Relaxed point defects in Ba2CN2F2 (P-3m1)

Each is one defect in a periodic cell, named by the atoms that it adds and removes. Nearby atoms may have rearranged, and its site needn't be the most stable one. Unless it was free, the lattice is the bulk crystal's, which may come from another functional.

N in place of one Ba atom (Ba13C7F14N15, charge -2, atomic moments summing to 0.7 μB), loosely relaxed in r2SCAN:
49
Lattice="-4.3494 0 8.6116 -6.5241 -3.7667 -8.6116 -2.1747 -11.3002 0" pbc="T T T"
N -6.465 -4.597 -7.744
Ba -6.531 -8.76 -6.042
F -8.697 -9.723 -5.024
F -6.486 -6.233 -5.038
F -4.155 -2.608 -5.038
F -6.49 -8.727 -3.377
F -8.626 -5.071 -3.383
F -4.365 -4.984 -3.355
F -8.624 -12.486 -3.244
Ba -10.799 -13.725 -2.552
Ba -8.677 -10.022 -2.471
Ba -4.35 -2.43 -2.478
Ba -4.287 -9.966 -2.449
Ba -6.502 -6.259 -2.383
N -10.916 -11.267 -1.309
N -4.267 -7.502 -1.286
N -6.451 -11.222 -1.182
N -6.485 -3.746 -1.176
N -2.152 -3.672 -1.186
N -8.695 -7.503 -1.142
C -10.656 -11.116 -0.107
C -4.564 -7.34 -0.094
C -2.183 -3.711 0.047
C -6.492 -11.284 0.051
C -8.694 -7.493 0.095
C -6.508 -3.716 0.058
N -2.93 -10.889 0.881
N -10.372 -10.949 1.072
N -4.895 -7.158 1.069
N -6.531 -11.346 1.281
N -8.692 -7.483 1.326
N -2.216 -3.755 1.279
N -6.53 -3.684 1.291
Ba -6.485 -8.79 2.532
Ba -8.739 -12.491 2.583
Ba -8.651 -4.988 2.611
Ba -4.348 -5.009 2.581
Ba -2.184 -1.245 2.596
F -8.691 -9.977 3.549
F -4.359 -2.48 3.528
F -4.613 -10.202 3.573
F -6.526 -6.23 3.555
F -8.661 -12.498 5.245
F -6.515 -8.665 5.163
F -4.363 -4.945 5.234
Ba -6.506 -6.226 6.187
Ba -4.305 -2.449 6.178
N -6.409 -11.191 7.135
C -6.635 -11.337 8.358

N in place of one Ba atom (Ba13C7F14N15, charge -4, atomic moments summing to 0.6 μB), loosely relaxed in r2SCAN:
49
Lattice="-4.3494 0 8.6116 -6.5241 -3.7667 -8.6116 -2.1747 -11.3002 0" pbc="T T T"
N -6.514 -4.331 -7.551
Ba -6.484 -8.825 -6.07
F -4.153 -2.559 -5.099
F -6.452 -6.343 -5.037
F -8.677 -9.342 -4.938
F -6.481 -8.851 -3.403
F -8.606 -5.145 -3.387
F -4.426 -4.95 -3.406
F -8.674 -12.535 -3.294
Ba -10.857 -13.788 -2.585
Ba -4.368 -2.468 -2.55
Ba -8.744 -10.049 -2.544
Ba -4.289 -9.985 -2.389
Ba -6.461 -6.377 -2.353
N -4.378 -7.575 -1.421
N -10.921 -11.335 -1.324
N -6.534 -11.303 -1.259
N -2.158 -3.596 -1.26
N -8.78 -7.581 -1.18
N -6.529 -3.749 -1.249
C -10.576 -11.166 -0.15
C -4.117 -7.096 -0.222
C -10.819 -4.047 -0.128
C -6.497 -11.392 -0.028
C -6.563 -3.733 -0.016
C -2.114 -3.685 -0.029
C -8.754 -7.525 0.055
N -4.664 -7.783 0.868
N -10.195 -10.978 0.999
N -6.458 -11.489 1.199
N -2.068 -3.764 1.197
N -6.597 -3.72 1.216
N -8.734 -7.464 1.282
N -4.11 -7.715 2.078
Ba -4.308 -5.213 2.33
Ba -6.458 -8.807 2.48
Ba -8.645 -12.555 2.561
Ba -8.712 -4.979 2.58
Ba -2.116 -1.37 2.561
F -4.326 -2.581 3.433
F -6.63 -6.226 3.483
F -4.898 -10.492 3.645
F -8.706 -10.082 3.573
F -8.657 -12.572 5.189
F -6.503 -8.722 5.207
F -4.429 -5.022 5.194
Ba -4.311 -2.543 6.034
Ba -6.621 -6.256 6.258
N -6.424 -11.32 7.273

N in place of one C atom (Ba14C6F14N15, charge +1), relaxed in r2SCAN:
49
Lattice="-4.3494 0 8.6116 -6.5241 -3.7667 -8.6116 -2.1747 -11.3002 0" pbc="T T T"
N -6.526 -3.767 -7.431
Ba -8.672 -12.451 -6.06
Ba -6.533 -8.748 -6.142
F -6.539 -6.199 -5.164
F -4.386 -2.532 -5.164
F -8.696 -10.009 -5.143
F -8.663 -12.515 -3.453
F -6.543 -8.744 -3.49
F -8.775 -5.007 -3.399
F -4.329 -5.036 -3.405
Ba -10.787 -13.767 -2.574
Ba -4.429 -10.007 -2.596
Ba -8.689 -10.021 -2.474
Ba -6.534 -6.259 -2.482
Ba -4.333 -2.507 -2.481
N -10.861 -11.333 -1.239
N -6.49 -11.287 -1.235
N -4.37 -7.575 -1.243
N -8.72 -7.503 -1.227
N -2.164 -3.783 -1.23
N -6.54 -3.742 -1.234
C -10.874 -11.311 -0.004
C -6.499 -11.307 0
C -4.349 -7.569 -0.009
C -8.699 -7.497 0.008
C -6.549 -3.763 0.001
C -2.178 -3.759 0.004
N -0.001 0 0
N -10.888 -11.288 1.23
N -6.509 -11.328 1.235
N -4.328 -7.563 1.227
N -8.679 -7.491 1.243
N -6.559 -3.784 1.235
N -2.191 -3.736 1.239
Ba -8.715 -12.561 2.482
Ba -6.517 -8.811 2.483
Ba -4.36 -5.047 2.471
Ba -8.619 -5.064 2.598
Ba -2.263 -1.301 2.573
F -4.273 -10.062 3.399
F -8.722 -10.033 3.408
F -6.5 -6.323 3.492
F -4.385 -2.557 3.452
F -4.358 -5.059 5.139
F -8.662 -12.537 5.165
F -6.511 -8.868 5.166
Ba -6.517 -6.319 6.143
Ba -4.377 -2.618 6.061
N -6.523 -11.3 7.431

Ba in place of one F atom (Ba15C7F13N14, charge +1), loosely relaxed in r2SCAN:
49
Lattice="-4.3494 0 8.6116 -6.5241 -3.7667 -8.6116 -2.1747 -11.3002 0" pbc="T T T"
N -6.483 -3.963 -7.413
Ba -8.515 -12.478 -7.16
Ba -6.597 -8.82 -6.107
F -8.809 -10.179 -5.889
F -6.562 -6.324 -5.1
F -7.005 -13.236 -4.869
Ba -8.817 -11.365 -3.66
F -8.71 -5.019 -3.525
F -6.986 -9.206 -3.401
F -4.248 -5.136 -3.389
Ba -4.511 -10.193 -2.548
Ba -6.524 -6.322 -2.515
Ba -4.077 -2.794 -2.326
Ba -11.077 -14.024 -2.136
N -10.304 -11.458 -1.596
N -4.363 -7.685 -1.392
N -6.397 -3.825 -1.252
N -6.59 -11.603 -1.237
N -1.891 -4.028 -1.233
N -8.712 -6.838 -0.934
Ba -8.663 -9.718 -0.586
C -10.88 -11.633 -0.39
C -4.507 -7.608 -0.166
C -6.504 -11.453 -0.013
C -6.576 -3.763 -0.03
C -2.027 -3.828 -0.018
C -0.151 -0.259 -0.022
C -8.679 -7.072 0.272
N -10.583 -11.058 0.794
N -4.611 -7.54 1.062
N -6.537 -11.193 1.196
N -6.752 -3.703 1.191
N -2.183 -3.631 1.187
N -8.639 -7.48 1.44
Ba -4.435 -4.992 2.322
Ba -8.844 -12.506 2.437
Ba -2.162 -1.222 2.504
Ba -8.728 -5.018 2.64
Ba -6.391 -8.776 2.708
F -4.41 -2.508 3.282
F -8.732 -10.024 3.457
F -6.445 -6.259 3.527
F -3.914 -9.453 3.831
F -4.003 -5.273 4.971
F -6.538 -1.424 5.07
F -6.576 -9.031 5.277
Ba -4.293 -2.657 5.923
Ba -6.278 -6.515 6.175
N -6.865 -11.581 7.373

Ba in place of one F atom (Ba15C7F13N14, charge +3), relaxed in r2SCAN:
49
Lattice="-4.3494 0 8.6116 -6.5241 -3.7667 -8.6116 -2.1747 -11.3002 0" pbc="T T T"
C -6.639 -3.806 -8.283
N -6.536 -3.705 -7.049
Ba -8.745 -12.173 -6.665
Ba -6.462 -8.802 -6.034
F -8.725 -10.093 -5.172
F -6.469 -6.153 -5.078
F -6.939 -13.082 -4.726
Ba -6.49 -3.604 -4.316
F -4.25 -4.747 -3.658
F -8.715 -4.822 -3.597
F -6.537 -8.771 -3.413
Ba -4.432 -10.074 -2.46
Ba -8.733 -10.003 -2.538
Ba -6.466 -6.446 -2.322
Ba -11.25 -13.801 -2.103
Ba -3.982 -2.451 -2.109
N -6.512 -3.608 -1.532
N -10.86 -11.274 -1.332
N -4.23 -7.531 -1.297
N -6.644 -11.251 -1.179
N -8.66 -7.553 -1.239
N -1.914 -3.872 -1.193
C -6.545 -3.65 -0.287
C -10.774 -11.211 -0.101
C -4.437 -7.486 -0.081
C -8.646 -7.655 -0.008
C -2.031 -3.928 0.031
C -6.607 -11.297 0.055
N -6.583 -3.699 0.942
N -10.716 -11.173 1.128
N -4.625 -7.449 1.136
N -8.627 -7.734 1.222
N -6.555 -11.365 1.287
N -2.166 -3.967 1.257
Ba -8.515 -5.273 2.178
Ba -2.345 -1.524 2.29
Ba -4.413 -5.045 2.491
Ba -8.798 -12.547 2.58
Ba -6.47 -8.902 2.618
F -6.549 -6.338 3.392
F -4.422 -2.549 3.404
F -8.698 -10.096 3.531
F -3.961 -9.404 3.893
F -4.325 -4.985 5.095
F -8.595 -12.581 5.235
F -6.601 -8.863 5.245
Ba -6.489 -6.257 5.994
Ba -4.245 -2.536 6.061
N -6.74 -11.436 7.719

Ba in place of one F atom (Ba15C7F13N14, charge +2, atomic moments summing to 0.3 μB), loosely relaxed in r2SCAN:
49
Lattice="-4.3494 0 8.6116 -6.5241 -3.7667 -8.6116 -2.1747 -11.3002 0" pbc="T T T"
C -6.601 -3.787 -8.338
N -6.532 -3.734 -7.103
Ba -8.72 -12.251 -6.431
Ba -6.483 -8.716 -6.049
F -8.718 -9.967 -5.2
F -6.502 -6.17 -5.062
F -4.364 -2.487 -5.11
Ba -6.52 -3.624 -4.272
F -8.661 -4.945 -3.463
F -4.355 -4.923 -3.519
F -6.531 -8.808 -3.42
Ba -8.736 -10.054 -2.543
Ba -4.371 -10.037 -2.486
Ba -6.498 -6.481 -2.314
Ba -11.172 -13.724 -2.182
Ba -4.037 -2.402 -2.226
N -6.501 -3.691 -1.487
N -10.919 -11.224 -1.243
N -6.548 -11.21 -1.22
N -8.701 -7.576 -1.223
N -4.247 -7.545 -1.246
N -2.014 -3.796 -1.207
C -6.498 -3.694 -0.246
C -10.859 -11.189 -0.011
C -6.577 -11.246 0.013
C -8.686 -7.587 0.011
C -4.368 -7.499 -0.02
C -2.088 -3.812 0.024
N -6.499 -3.695 0.986
N -6.6 -11.295 1.245
N -10.81 -11.171 1.221
N -8.663 -7.587 1.244
N -4.487 -7.453 1.207
N -2.176 -3.816 1.254
Ba -8.497 -5.115 2.279
Ba -2.373 -1.357 2.353
Ba -8.751 -12.516 2.523
Ba -4.372 -4.982 2.49
Ba -6.532 -8.829 2.56
F -6.502 -6.276 3.424
F -4.414 -2.503 3.444
F -8.707 -10.048 3.506
F -4.343 -10.047 3.538
F -4.343 -4.979 5.116
F -8.61 -12.532 5.187
F -6.556 -8.781 5.203
Ba -6.519 -6.224 6.052
Ba -4.273 -2.518 6.102
N -6.663 -11.373 7.655

Ba in place of one N atom (Ba15C7F14N13, charge +1), loosely relaxed in r2SCAN:
49
Lattice="-4.3494 0 8.6116 -6.5241 -3.7667 -8.6116 -2.1747 -11.3002 0" pbc="T T T"
Ba -8.737 -12.686 -6.316
Ba -6.508 -8.944 -5.97
F -6.499 -6.23 -5.349
F -8.687 -10.133 -5.193
F -4.367 -2.484 -5.168
F -8.764 -12.561 -3.49
F -6.503 -8.756 -3.406
F -8.717 -5.015 -3.427
F -4.292 -4.966 -3.349
Ba -8.683 -10.064 -2.539
Ba -6.496 -6.224 -2.532
Ba -4.434 -2.416 -2.496
Ba -10.894 -13.755 -2.398
Ba -4.319 -10.002 -2.365
N -6.539 -11.265 -1.194
N -10.792 -11.222 -1.215
N -8.631 -7.465 -1.221
N -4.41 -7.429 -1.236
N -6.548 -3.765 -1.205
N -2.231 -3.629 -1.204
C -2.246 -10.766 -0.125
C -10.835 -11.252 0.016
C -6.541 -11.251 0.039
C -8.525 -7.549 0.003
C -4.422 -7.507 -0.005
C -6.53 -3.779 0.028
C -2.288 -3.75 0.02
Ba -10.817 -6.083 0.472
N -10.878 -11.281 1.25
N -4.433 -7.577 1.228
N -8.576 -7.532 1.243
N -6.543 -11.238 1.275
N -6.508 -3.787 1.264
N -2.202 -3.782 1.256
Ba -8.737 -12.514 2.452
Ba -4.332 -5.13 2.464
Ba -6.514 -8.783 2.619
Ba -2.353 -1.12 2.633
Ba -8.453 -4.944 2.732
F -4.403 -2.562 3.292
F -4.359 -10.035 3.523
F -8.681 -10.052 3.555
F -6.453 -6.295 3.601
F -8.742 -12.539 5.126
F -4.33 -5.02 5.128
F -6.527 -8.746 5.267
Ba -4.41 -2.521 5.815
Ba -6.491 -6.272 6.252
N -4.361 -0.22 7.497

Ba in place of one N atom (Ba15C7F14N13, charge +3), loosely relaxed in r2SCAN:
49
Lattice="-4.3494 0 8.6116 -6.5241 -3.7667 -8.6116 -2.1747 -11.3002 0" pbc="T T T"
Ba -8.706 -12.459 -6.012
Ba -6.522 -8.895 -5.954
F -6.512 -5.999 -5.708
F -8.692 -10.01 -5.104
F -4.392 -2.524 -5.139
F -8.673 -12.525 -3.396
F -6.554 -8.674 -3.407
F -8.817 -5.041 -3.427
F -4.3 -5.03 -3.298
Ba -10.785 -13.748 -2.476
Ba -4.425 -9.984 -2.52
Ba -4.353 -2.465 -2.456
Ba -8.691 -10.056 -2.442
Ba -6.511 -6.213 -2.436
N -10.813 -11.307 -1.182
N -6.485 -11.288 -1.221
N -8.819 -7.455 -1.2
N -4.419 -7.527 -1.227
N -6.521 -3.749 -1.22
N -2.003 -3.704 -1.229
C -10.891 -11.259 0.047
C -6.53 -11.266 0.01
C -4.388 -7.596 0.005
C -8.595 -7.545 0.013
C -6.544 -3.784 0.014
C -2.183 -3.784 -0.01
C -2.255 -10.706 0.301
Ba -10.811 -6.113 0.32
N -6.578 -11.248 1.245
N -4.355 -7.655 1.238
N -8.597 -7.487 1.248
N -6.562 -3.816 1.248
N -2.164 -3.733 1.225
N -10.965 -11.213 1.279
Ba -8.803 -12.508 2.376
Ba -4.343 -5.165 2.365
Ba -6.496 -8.832 2.593
Ba -2.428 -1.129 2.599
Ba -8.395 -4.982 2.797
F -4.434 -2.59 3.164
F -4.283 -10.064 3.497
F -8.728 -10.047 3.48
F -6.436 -6.347 3.581
F -8.642 -12.552 5.109
F -4.353 -5.119 5.056
F -6.506 -8.878 5.259
Ba -4.411 -2.694 5.618
Ba -6.495 -6.39 6.238
N -6.556 -11.041 7.785

Ba in place of one N atom (Ba15C7F14N13, charge -1, atomic moments summing to 0.7 μB), loosely relaxed in r2SCAN:
49
Lattice="-4.3494 0 8.6116 -6.5241 -3.7667 -8.6116 -2.1747 -11.3002 0" pbc="T T T"
Ba -8.696 -12.78 -6.523
Ba -6.54 -8.857 -5.995
F -6.478 -6.197 -5.305
F -8.669 -10.13 -5.22
F -4.379 -2.481 -5.16
F -8.761 -12.574 -3.409
F -6.508 -8.777 -3.423
F -8.571 -5.096 -3.393
F -4.284 -4.999 -3.352
Ba -8.68 -10.083 -2.584
Ba -6.464 -6.287 -2.529
Ba -4.48 -2.462 -2.506
Ba -10.979 -13.836 -2.364
Ba -4.191 -10.098 -2.358
N -6.52 -11.287 -1.283
N -10.764 -11.206 -1.218
N -8.6 -7.55 -1.188
N -4.351 -7.467 -1.249
N -6.551 -3.84 -1.179
N -2.281 -3.659 -1.19
C -6.586 -11.245 -0.054
C -10.785 -11.205 0.013
C -8.564 -7.537 0.041
C -4.414 -7.535 -0.019
C -2.317 -3.744 0.038
C -6.506 -3.811 0.052
Ba -10.902 -5.926 0.528
N -10.807 -11.194 1.247
N -6.659 -11.203 1.176
N -4.475 -7.59 1.212
N -8.622 -7.455 1.28
N -6.448 -3.778 1.286
N -2.241 -3.748 1.275
Ba -8.711 -12.468 2.542
Ba -4.319 -5.171 2.493
Ba -6.519 -8.86 2.67
Ba -8.463 -4.926 2.712
Ba -2.496 -1.034 2.708
F -4.457 -2.696 3.292
F -8.785 -9.96 3.54
F -4.242 -9.922 3.491
F -6.457 -6.31 3.602
F -8.866 -12.613 5.148
F -4.311 -5.011 5.14
F -6.509 -8.65 5.283
Ba -4.395 -2.397 5.838
Ba -6.452 -6.246 6.259
N -4.344 -0.26 7.449
C -6.494 -10.735 8.443

Ba in place of one N atom (Ba15C7F14N13, charge -3, atomic moments summing to 0.7 μB), loosely relaxed in r2SCAN:
49
Lattice="-4.3494 0 8.6116 -6.5241 -3.7667 -8.6116 -2.1747 -11.3002 0" pbc="T T T"
Ba -8.686 -12.777 -6.763
Ba -6.497 -8.834 -5.977
F -6.455 -6.158 -5.298
F -6.73 -13.685 -5.215
F -8.639 -10.13 -5.218
F -6.533 -8.821 -3.413
F -8.644 -5.16 -3.409
F -4.456 -5.095 -3.377
F -8.808 -12.632 -3.214
Ba -8.674 -10.153 -2.575
Ba -4.448 -2.545 -2.575
Ba -6.558 -6.34 -2.546
Ba -11.076 -13.899 -2.255
Ba -4.198 -10.081 -2.263
N -6.542 -11.363 -1.255
N -4.366 -7.386 -1.26
N -6.585 -3.91 -1.253
N -10.871 -11.134 -1.23
N -8.572 -7.678 -1.138
N -2.383 -3.729 -1.088
C -2.217 -10.752 -0.206
C -6.604 -11.317 -0.027
C -10.789 -11.148 -0.002
C -4.434 -7.442 -0.03
C -6.461 -3.829 -0.031
C -8.526 -7.636 0.092
C -2.29 -3.737 0.138
Ba -10.775 -5.857 0.495
N -6.675 -11.271 1.203
N -10.708 -11.145 1.23
N -4.501 -7.478 1.201
N -6.312 -3.741 1.191
N -8.561 -7.525 1.327
N -2.13 -3.695 1.365
Ba -8.713 -12.535 2.599
Ba -4.32 -5.09 2.573
Ba -6.477 -8.911 2.685
Ba -8.308 -4.82 2.734
Ba -2.4 -0.97 2.694
F -4.293 -2.602 3.247
F -4.142 -9.866 3.458
F -6.413 -6.441 3.525
F -8.754 -9.946 3.553
F -8.988 -12.422 5.16
F -4.19 -5.037 5.18
F -6.523 -8.636 5.298
Ba -4.549 -2.392 5.809
Ba -6.488 -6.133 6.129
N -4.457 -0.31 7.381

Ba in place of one N atom (Ba15C7F14N13, charge +2, atomic moments summing to 0.4 μB), loosely relaxed in r2SCAN:
49
Lattice="-4.3494 0 8.6116 -6.5241 -3.7667 -8.6116 -2.1747 -11.3002 0" pbc="T T T"
Ba -8.72 -12.582 -6.198
Ba -6.521 -8.942 -5.954
F -6.504 -6.162 -5.444
F -8.692 -10.106 -5.16
F -4.378 -2.509 -5.157
F -8.719 -12.552 -3.478
F -6.536 -8.721 -3.402
F -8.764 -5.008 -3.434
F -4.292 -4.991 -3.326
Ba -8.698 -10.06 -2.507
Ba -6.51 -6.218 -2.506
Ba -4.396 -2.429 -2.479
Ba -10.829 -13.739 -2.442
Ba -4.385 -9.991 -2.431
N -10.808 -11.261 -1.206
N -6.53 -11.268 -1.205
N -8.729 -7.45 -1.208
N -4.414 -7.475 -1.233
N -6.535 -3.756 -1.212
N -2.122 -3.658 -1.205
C -10.858 -11.259 0.025
C -6.541 -11.258 0.027
C -2.23 -10.721 -0.04
C -8.568 -7.544 0.011
C -4.41 -7.538 0
C -6.529 -3.781 0.022
C -2.234 -3.763 0.017
Ba -10.806 -6.085 0.457
N -4.404 -7.594 1.233
N -10.909 -11.257 1.258
N -6.553 -11.25 1.263
N -8.592 -7.517 1.25
N -6.52 -3.802 1.257
N -2.179 -3.761 1.255
Ba -8.766 -12.519 2.419
Ba -4.33 -5.133 2.447
Ba -6.508 -8.799 2.601
Ba -2.39 -1.142 2.618
Ba -8.413 -4.969 2.767
F -4.411 -2.553 3.263
F -8.7 -10.051 3.528
F -4.328 -10.054 3.5
F -6.444 -6.319 3.598
F -8.703 -12.528 5.117
F -4.343 -5.032 5.114
F -6.52 -8.814 5.264
Ba -4.415 -2.566 5.758
Ba -6.491 -6.319 6.245
N -6.541 -11.393 7.56

Ba in place of one N atom (Ba15C7F14N13, charge -2, atomic moments summing to 1.1 μB), loosely relaxed in r2SCAN:
49
Lattice="-4.3494 0 8.6116 -6.5241 -3.7667 -8.6116 -2.1747 -11.3002 0" pbc="T T T"
Ba -8.683 -12.72 -6.655
Ba -6.509 -8.883 -5.967
F -6.474 -6.2 -5.277
F -6.7 -13.674 -5.209
F -8.663 -10.149 -5.216
F -6.531 -8.811 -3.395
F -8.65 -5.124 -3.381
F -8.796 -12.615 -3.282
F -4.451 -5.073 -3.348
Ba -8.679 -10.151 -2.555
Ba -4.448 -2.509 -2.567
Ba -6.551 -6.324 -2.517
Ba -11.027 -13.843 -2.353
Ba -4.209 -10.041 -2.308
N -6.525 -11.322 -1.265
N -4.361 -7.384 -1.257
N -6.6 -3.858 -1.259
N -10.871 -11.161 -1.234
N -8.669 -7.604 -1.169
N -2.296 -3.655 -1.112
C -2.204 -10.769 -0.191
C -6.574 -11.296 -0.037
C -10.797 -11.18 -0.005
C -4.433 -7.465 -0.028
C -6.49 -3.8 -0.034
C -8.566 -7.62 0.059
C -2.269 -3.735 0.116
Ba -10.788 -5.936 0.551
N -6.628 -11.267 1.196
N -10.726 -11.193 1.228
N -4.506 -7.533 1.201
N -6.365 -3.737 1.192
N -8.572 -7.544 1.298
N -2.144 -3.744 1.347
Ba -4.345 -5.121 2.531
Ba -8.694 -12.543 2.6
Ba -6.505 -8.903 2.678
Ba -2.405 -1.002 2.705
Ba -8.32 -4.824 2.758
F -4.287 -2.632 3.241
F -4.159 -9.87 3.468
F -6.422 -6.442 3.532
F -8.759 -9.971 3.569
F -8.924 -12.431 5.201
F -4.204 -5.038 5.158
F -6.525 -8.631 5.299
Ba -4.517 -2.424 5.775
Ba -6.489 -6.145 6.14
N -4.406 -0.301 7.425

Ba in place of one N atom (Ba15C7F14N13, charge -4, atomic moments summing to 0.3 μB), loosely relaxed in r2SCAN:
49
Lattice="-4.3494 0 8.6116 -6.5241 -3.7667 -8.6116 -2.1747 -11.3002 0" pbc="T T T"
Ba -8.728 -12.853 -6.733
Ba -6.503 -8.912 -5.943
F -6.623 -13.557 -5.252
F -8.684 -10.125 -5.189
F -6.73 -6.493 -5.067
F -4.489 -5.158 -3.4
F -8.736 -5.07 -3.415
F -8.77 -12.646 -3.324
F -6.541 -8.844 -3.33
Ba -8.678 -10.207 -2.567
Ba -4.387 -2.547 -2.637
Ba -6.664 -6.293 -2.424
Ba -11.045 -13.876 -2.21
Ba -4.267 -10.02 -2.233
N -10.879 -11.136 -1.253
N -6.454 -3.769 -1.291
N -6.575 -11.408 -1.166
N -8.754 -7.764 -1.174
N -4.423 -7.331 -1.231
N -2.336 -3.778 -1.11
C -2.289 -10.631 -0.355
C -6.341 -3.701 -0.07
C -10.815 -11.185 -0.024
C -4.442 -7.377 0
C -6.559 -11.352 0.063
C -8.697 -7.8 0.056
C -2.209 -3.761 0.115
Ba -10.612 -5.572 0.514
N -6.175 -3.606 1.15
N -10.746 -11.216 1.206
N -4.464 -7.4 1.234
N -6.558 -11.295 1.297
N -8.7 -7.76 1.293
N -2.05 -3.72 1.34
Ba -8.7 -12.527 2.559
Ba -6.487 -8.82 2.578
Ba -4.291 -4.998 2.577
Ba -8.207 -4.7 2.717
Ba -2.19 -1.095 2.664
F -4.266 -2.431 3.353
F -4.375 -9.966 3.499
F -6.396 -6.417 3.49
F -8.646 -10.016 3.55
F -8.901 -12.38 5.134
F -6.548 -8.691 5.206
F -4.214 -5.095 5.175
Ba -4.549 -2.473 5.926
Ba -6.53 -6.197 6.106
N -6.668 -11.533 7.246

C in place of one F atom (Ba14C8F13N14, charge +1), loosely relaxed in r2SCAN:
49
Lattice="-4.3494 0 8.6116 -6.5241 -3.7667 -8.6116 -2.1747 -11.3002 0" pbc="T T T"
N -6.492 -3.831 -7.461
Ba -8.691 -12.536 -6.504
Ba -6.566 -8.814 -6.119
F -6.545 -6.297 -5.162
F -6.713 -13.639 -5.114
F -8.706 -10.333 -5.009
F -6.589 -8.79 -3.48
F -8.654 -4.953 -3.468
F -4.406 -4.926 -3.414
Ba -11.03 -13.768 -2.61
Ba -4.363 -10 -2.59
Ba -6.536 -6.326 -2.541
Ba -4.144 -2.45 -2.542
Ba -8.698 -9.972 -2.362
N -10.943 -11.303 -1.368
N -6.456 -11.264 -1.301
N -4.359 -7.513 -1.309
N -8.678 -7.495 -1.223
N -2.142 -3.711 -1.234
N -6.546 -3.823 -1.079
C -6.531 -2.484 -0.826
C -10.877 -11.277 -0.136
C -6.459 -11.266 -0.065
C -4.385 -7.485 -0.076
C -8.712 -7.501 0.015
C -2.176 -3.754 0.003
C -6.534 -3.435 0.279
N -10.82 -11.25 1.097
N -6.463 -11.265 1.169
N -8.746 -7.512 1.246
N -4.4 -7.463 1.159
N -2.208 -3.798 1.234
N -6.536 -3.853 1.458
Ba -8.662 -12.517 2.411
Ba -6.535 -8.746 2.428
Ba -8.715 -5.023 2.548
Ba -2.161 -1.248 2.465
Ba -4.344 -5.047 2.577
F -8.704 -10.016 3.393
F -4.184 -9.923 3.43
F -4.305 -2.482 3.434
F -6.548 -6.283 3.487
F -8.637 -12.527 5.072
F -6.55 -8.75 5.07
F -4.307 -5.005 5.192
Ba -6.546 -6.223 6.088
Ba -4.307 -2.493 6.075
N -6.541 -11.252 7.297
C -4.341 -0.012 8.531

C in place of one F atom (Ba14C8F13N14, charge +3), loosely relaxed in r2SCAN:
49
Lattice="-4.3494 0 8.6116 -6.5241 -3.7667 -8.6116 -2.1747 -11.3002 0" pbc="T T T"
N -6.586 -3.83 -7.444
Ba -8.815 -12.636 -6.32
Ba -6.544 -8.76 -6.17
F -6.614 -13.675 -5.168
F -8.647 -10.236 -5.196
F -6.586 -6.303 -5.202
F -8.694 -5.096 -3.554
F -6.461 -8.689 -3.538
F -4.422 -4.917 -3.447
Ba -11.227 -14.013 -2.844
Ba -8.528 -9.909 -2.598
Ba -6.507 -6.284 -2.576
Ba -4.118 -2.439 -2.552
Ba -4.358 -9.96 -2.479
C -8.974 -12.782 -1.697
N -6.493 -11.263 -1.289
N -8.589 -7.525 -1.271
N -4.34 -7.442 -1.294
N -2.154 -3.822 -1.265
N -9.827 -11.895 -1.12
N -6.49 -2.661 -1.094
C -6.592 -11.319 -0.058
C -4.373 -7.484 -0.061
C -8.695 -7.502 -0.04
C -2.203 -3.859 -0.031
C -10.329 -11.766 0.058
C -6.642 -3.117 0.105
N -10.861 -11.452 1.071
N -6.647 -3.694 1.14
N -6.694 -11.378 1.169
N -8.8 -7.477 1.187
N -4.402 -7.534 1.172
N -2.247 -3.892 1.2
Ba -6.621 -8.746 2.344
Ba -2.248 -1.36 2.346
Ba -4.332 -5.13 2.544
Ba -8.832 -5.029 2.511
Ba -8.624 -12.511 2.719
F -4.397 -10.073 3.272
F -8.748 -10.033 3.44
F -6.615 -6.211 3.364
F -4.397 -2.622 3.473
F -6.548 -8.701 5.054
F -4.319 -5.184 5.21
F -8.548 -12.486 5.255
Ba -6.631 -6.212 5.979
Ba -4.301 -2.621 6.157
N -6.524 -11.327 7.314
C -4.376 -0.046 8.548

C in place of one F atom (Ba14C8F13N14, charge -1, atomic moments summing to 1 μB), loosely relaxed in r2SCAN:
49
Lattice="-4.3494 0 8.6116 -6.5241 -3.7667 -8.6116 -2.1747 -11.3002 0" pbc="T T T"
N -6.522 -3.792 -7.335
Ba -8.72 -12.543 -6.059
Ba -6.504 -8.787 -6.073
F -8.657 -9.902 -5.181
F -4.265 -2.57 -5.161
F -6.508 -6.277 -5.133
C -8.828 -12.485 -3.47
F -6.508 -8.763 -3.429
F -8.699 -5.052 -3.44
F -4.332 -5.052 -3.437
Ba -10.887 -13.805 -2.48
Ba -8.718 -10.041 -2.49
Ba -4.369 -10.043 -2.488
Ba -6.518 -6.268 -2.493
Ba -4.349 -2.518 -2.485
N -6.477 -11.275 -1.18
N -8.691 -7.458 -1.198
N -4.348 -7.525 -1.225
N -6.513 -3.833 -1.178
N -2.099 -3.822 -1.204
N -10.945 -11.266 -1.122
C -8.681 -7.497 0.035
C -4.361 -7.522 0.009
C -2.138 -3.799 0.028
C -0.036 -0.022 0.043
C -10.896 -11.278 0.109
C -6.508 -11.293 0.052
C -6.507 -3.804 0.054
N -4.376 -7.519 1.243
N -10.844 -11.291 1.344
N -6.541 -11.313 1.287
N -8.671 -7.536 1.269
N -6.501 -3.774 1.29
N -2.18 -3.774 1.263
Ba -8.7 -12.563 2.543
Ba -8.683 -5.016 2.524
Ba -4.337 -5.044 2.547
Ba -2.17 -1.273 2.525
Ba -6.504 -8.801 2.55
F -4.449 -10.145 3.427
F -8.685 -10.039 3.489
F -6.523 -6.288 3.473
F -4.343 -2.525 3.49
F -8.681 -12.548 5.181
F -6.567 -8.796 5.183
F -4.364 -4.978 5.181
Ba -6.492 -6.298 6.112
Ba -4.352 -2.496 6.141
N -6.599 -11.32 7.421
